Relaxed surfaces of InSbO4 (P4/m)

Miller indices refer to the conventional cell with roughly a = 10.8 Å, c = 3.2 Å. A slab's termination, or an adsorbate's site, needn't be the most stable one. Unless it was free, the lattice is the bulk crystal's, which may come from another functional.

A (131) slab (20 In, 80 O and 20 Sb atoms), relaxed in PBEsol:
120
Lattice="11.2571 0 0 2.6936 14.1537 0 0 0 26.9048" pbc="T T F"
O 11.389 7.326 7.29
O 8.669 6.406 7.534
O 5.894 4.416 7.695
In 6.701 6.223 8.09
O 3.987 2.38 8.153
O 6.381 8.31 8.233
O 3.696 7.566 8.258
In 1.688 8.223 8.348
O 2.878 10.029 8.399
O 1.57 0.232 8.59
O 9.422 1.477 8.619
Sb 10.161 6.781 8.656
Sb 4.647 9.199 8.677
O 5.438 11.031 8.675
O 12.961 13.078 8.924
Sb 5.369 3.248 9.139
Sb 11.063 0.613 9.219
In 3.236 0.953 9.548
O 11.731 9.783 9.46
O 11.588 2.619 9.596
In 9.316 3.195 9.685
O 9.929 5.209 9.793
O 9.418 8.21 9.84
O 11.832 7.154 9.896
In 13.169 11.29 9.854
O 7.246 3.677 10.094
O 6.846 6.419 10.167
In 7.277 8.479 10.295
O 5.155 1.726 10.409
O 7.52 10.573 10.533
O 4.774 4.496 10.564
O 5.121 9.253 10.59
Sb 5.653 11.302 10.641
O 3.765 11.766 10.915
O 6.244 13.281 10.879
Sb 11.117 8.69 10.984
O 2.504 2.037 11.235
O 11.272 0.639 11.251
Sb 0.647 2.577 11.549
Sb 6.525 5.032 11.504
O 9.994 3.176 11.707
O 12.402 12.003 11.749
O 1.155 4.507 11.913
In 10.271 5.276 11.985
O 12.731 9.242 11.994
In 4.275 2.755 12.097
O 10.282 10.169 12.089
O 10.606 7.324 12.301
O 7.713 8.416 12.361
In 2.914 12.966 12.443
O 8.191 5.604 12.514
In 8.186 10.483 12.564
O 6.014 11.338 12.647
O 6.066 3.653 12.823
O 5.709 6.349 12.807
O 8.41 12.6 12.844
Sb 6.553 13.261 12.96
Sb 11.982 10.672 13.154
O 4.469 1.032 13.329
O 4.688 13.752 13.308
O 0.918 2.558 13.575
O 3.393 3.992 13.597
Sb 7.356 7.072 13.751
Sb 1.527 4.482 13.945
O 10.928 5.143 14.061
O 2.372 11.395 14.098
O 13.272 14.09 14.082
O 2.067 6.405 14.257
In 11.152 7.261 14.341
O 11.147 12.139 14.391
In 5.167 4.777 14.462
O 11.625 9.328 14.544
O 8.732 10.419 14.604
In 1.112 0.835 14.808
O 9.056 7.575 14.816
O 6.607 8.502 14.911
In 9.067 12.467 14.92
O 6.926 13.237 14.992
O 6.65 0.414 15.198
O 6.936 5.741 15.156
Sb 4.74 1.012 15.356
Sb 12.813 12.712 15.401
O 2.884 1.553 15.67
O 5.372 2.951 15.654
Sb 8.221 9.054 15.921
O 1.837 4.462 16.026
O 4.316 5.978 15.99
Sb 2.428 6.441 16.264
O 2.96 8.49 16.314
O 3.307 13.247 16.34
O 11.818 7.171 16.371
O 11.489 1.864 16.496
In 12.061 9.265 16.61
O 12.492 11.325 16.738
O 12.092 14.067 16.811
O 7.506 10.589 17.009
In 6.169 6.454 17.051
O 9.92 9.534 17.065
O 9.409 12.534 17.112
In 7.329 0.395 17.22
O 5.056 0.971 17.309
In 2.151 2.637 17.357
O 7.607 7.961 17.444
Sb 5.581 2.977 17.686
Sb 11.275 0.342 17.766
O 6.377 4.665 17.981
O 2.642 6.712 18.23
Sb 3.434 8.545 18.228
Sb 9.177 10.962 18.248
O 7.222 2.113 18.286
O 3.818 3.357 18.315
O 5.203 7.714 18.506
In 6.393 9.521 18.557
O 4.385 10.178 18.647
O 12.957 9.434 18.672
O 1.4 1.21 18.752
In 12.637 11.52 18.815
O 13.444 13.328 19.21
O 10.669 11.338 19.371
O 7.949 10.417 19.614
